Relaxed point defects in HfNi3 (I4/mmm)

Each is one defect in a periodic cell, named by the atoms that it adds and removes. Nearby atoms may have rearranged, and its site needn't be the most stable one. Unless it was free, the lattice is the bulk crystal's, which may come from another functional.

One Hf vacancy (Hf26Ni81), relaxed in r2SCAN:
107
Lattice="11.0634 0 0 -5.5317 -5.5317 11.129 0 -22.1267 22.2581" pbc="T T T"
Hf 3.671 0 0
Hf 7.392 0 0
Hf 0 -3.66 3.702
Hf 3.687 -3.687 3.724
Hf 7.377 -3.687 3.724
Ni 1.842 -1.842 3.654
Ni 5.532 -1.835 3.658
Ni 9.221 -1.842 3.654
Ni 0 -5.532 5.565
Ni -1.842 -3.69 5.565
Ni 1.842 -3.69 5.565
Ni 5.532 -3.688 5.56
Hf 1.872 -5.532 7.427
Hf 5.532 -5.532 7.413
Hf 9.192 -5.532 7.427
Ni 0 -7.367 7.471
Ni 3.689 -7.374 7.475
Ni 7.374 -7.374 7.475
Ni 0 -9.218 9.297
Ni 3.69 -9.217 9.286
Ni 7.374 -9.217 9.286
Ni -1.846 -7.374 9.286
Ni 1.846 -7.374 9.286
Ni 5.532 -7.319 9.339
Ni -3.745 -5.532 9.339
Ni 0 -5.532 9.29
Ni 3.745 -5.532 9.339
Ni 0 -11.063 11.129
Ni 3.693 -11.063 11.129
Ni 7.371 -11.063 11.129
Hf -1.875 -9.188 11.129
Hf 1.875 -9.188 11.129
Hf 5.532 -9.203 11.129
Ni 0 -7.371 11.129
Ni -3.742 -7.322 11.129
Ni 3.742 -7.322 11.129
Ni 5.532 -7.319 12.919
Ni 1.845 -11.063 12.961
Ni 5.532 -11.063 12.968
Ni 9.218 -11.063 12.961
Ni 0 -9.218 12.961
Ni 3.69 -9.217 12.972
Ni 7.374 -9.217 12.972
Ni -1.846 -7.374 12.972
Ni 1.846 -7.374 12.972
Hf 5.532 -12.935 14.831
Ni 0 -11.063 14.775
Ni 3.696 -11.063 14.787
Ni 7.367 -11.063 14.787
Hf -1.845 -12.908 14.853
Hf 1.845 -12.908 14.853
Ni 0 -16.595 16.694
Ni 3.688 -16.595 16.699
Ni 7.375 -16.595 16.699
Ni -1.842 -14.753 16.694
Ni 1.842 -14.753 16.694
Ni 5.532 -14.752 16.699
Ni -3.69 -12.905 16.694
Ni 0 -12.907 16.689
Ni 3.69 -12.905 16.694
Ni -1.843 -11.063 16.689
Ni 1.843 -11.063 16.689
Hf 3.687 -14.75 18.534
Hf 7.377 -14.75 18.534
Ni -1.835 -16.595 18.6
Ni 1.835 -16.595 18.6
Ni 5.532 -16.595 18.612
Hf 0 -14.723 18.556
Ni 3.685 -20.285 20.415
Ni 7.378 -20.285 20.415
Ni -1.842 -18.441 20.415
Ni 1.842 -18.441 20.415
Ni 5.532 -18.44 20.426
Ni -3.687 -16.595 20.426
Ni 0 -16.595 20.419
Ni 3.687 -16.595 20.426
Ni 0 -20.34 20.468
Ni -1.79 -20.337 22.258
Ni 1.79 -20.337 22.258
Ni 5.532 -20.288 22.258
Hf -3.657 -18.47 22.258
Hf 0 -18.456 22.258
Hf 3.657 -18.47 22.258
Ni 1.787 -22.127 24.048
Ni 9.276 -22.127 24.048
Ni 0 -20.34 24.048
Ni 5.532 -22.127 24.097
Ni 3.685 -20.285 24.101
Ni 7.378 -20.285 24.101
Ni -1.842 -18.441 24.101
Ni 1.842 -18.441 24.101
Ni 5.532 -18.44 24.09
Ni -1.842 -20.284 25.912
Ni 1.842 -20.284 25.912
Ni 5.532 -20.291 25.916
Hf -3.66 -22.127 25.96
Hf 0 -22.127 25.974
Hf 3.66 -22.127 25.96
Ni -3.69 -23.968 27.823
Ni 0 -23.97 27.828
Ni 3.69 -23.968 27.823
Ni -3.689 -25.816 29.733
Ni 0 -25.823 29.729
Ni 3.689 -25.816 29.733
Hf -1.845 -23.972 29.663
Hf 1.845 -23.972 29.663
Hf 5.532 -23.999 29.685

One Ni vacancy (Hf27Ni80), relaxed in r2SCAN:
107
Lattice="11.0634 0 0 -5.5317 -5.5317 11.129 0 -22.1267 22.2581" pbc="T T T"
Ni 0 -1.818 1.868
Ni 5.532 -1.858 3.641
Hf 0 -3.688 3.737
Hf 3.675 -3.688 3.73
Hf 7.389 -3.688 3.73
Ni 1.827 -1.83 3.651
Ni 9.237 -1.83 3.651
Ni 0 -5.542 5.578
Ni 3.708 -5.512 5.565
Ni 7.356 -5.512 5.565
Ni -1.838 -3.688 5.566
Ni 1.838 -3.688 5.566
Ni 5.532 -3.688 5.565
Hf 1.856 -5.518 7.403
Hf 5.532 -5.545 7.399
Hf 9.207 -5.518 7.403
Ni 3.674 -7.393 7.478
Ni 7.39 -7.393 7.478
Ni 0 -7.34 7.479
Ni 1.841 -7.39 9.265
Ni 5.532 -7.382 9.289
Ni 9.222 -7.39 9.265
Ni -3.694 -5.538 9.294
Ni 0 -5.523 9.297
Ni 3.694 -5.538 9.294
Ni 3.691 -11.06 11.129
Ni 7.372 -11.06 11.129
Hf 1.844 -9.219 11.117
Hf 5.532 -9.219 11.129
Hf 9.219 -9.219 11.117
Ni 0 -7.38 11.115
Ni 3.691 -7.379 11.129
Ni 7.372 -7.379 11.129
Hf -1.852 -5.54 11.129
Hf 1.852 -5.54 11.129
Ni 3.702 -12.91 12.993
Ni 7.361 -12.91 12.993
Ni 1.85 -11.057 12.965
Ni 5.532 -11.089 12.997
Ni 9.214 -11.057 12.965
Ni 0 -9.219 12.962
Ni 3.694 -9.219 12.969
Ni 7.369 -9.219 12.969
Ni -1.85 -7.382 12.965
Ni 1.85 -7.382 12.965
Ni 3.705 -11.078 14.78
Ni 7.358 -11.078 14.78
Ni 0 -11.049 14.77
Hf -1.83 -12.895 14.855
Hf 1.83 -12.895 14.855
Hf 5.532 -12.983 14.971
Ni 0 -16.59 16.692
Ni 1.855 -14.751 16.68
Ni 9.209 -14.751 16.68
Ni -3.633 -12.853 16.694
Ni 0 -12.913 16.692
Ni 3.633 -12.853 16.694
Hf 3.764 -14.751 18.416
Hf 7.3 -14.751 18.416
Hf 0 -14.751 18.521
Ni -1.858 -16.578 18.607
Ni 1.858 -16.578 18.607
Ni 5.532 -16.631 18.608
Ni 0 -20.283 20.425
Ni 3.679 -20.283 20.429
Ni 7.384 -20.283 20.429
Ni -1.838 -18.433 20.423
Ni 1.838 -18.433 20.423
Ni 5.532 -18.448 20.426
Ni -3.691 -16.581 20.394
Ni 0 -16.589 20.418
Ni 3.691 -16.581 20.394
Ni -1.87 -14.751 20.39
Ni 1.87 -14.751 20.39
Ni 5.532 -14.751 20.375
Ni 5.532 -16.59 22.244
Hf 0 -22.127 22.27
Ni -1.839 -20.283 22.272
Ni 1.839 -20.283 22.272
Ni 5.532 -20.283 22.258
Hf -3.68 -18.431 22.258
Hf 0 -18.438 22.27
Hf 3.68 -18.431 22.258
Ni -1.83 -22.124 24.122
Ni 1.83 -22.124 24.122
Ni 5.532 -22.135 24.087
Ni 0 -20.283 24.141
Ni 3.697 -20.283 24.09
Ni 7.366 -20.283 24.09
Ni 5.532 -18.431 24.087
Ni -1.88 -20.283 25.908
Ni 1.88 -20.283 25.908
Ni 5.532 -20.283 25.897
Hf 3.701 -22.139 25.984
Hf 7.362 -22.139 25.984
Hf 0 -22.051 26.101
Ni 0 -23.96 27.836
Ni 3.708 -23.99 27.823
Ni 7.356 -23.99 27.823
Ni -1.898 -22.181 27.823
Ni 1.898 -22.181 27.823
Ni -3.702 -25.815 29.746
Ni 0 -25.815 29.748
Ni 3.702 -25.815 29.746
Hf -1.856 -23.984 29.661
Hf 1.856 -23.984 29.661
Hf 5.532 -23.958 29.657
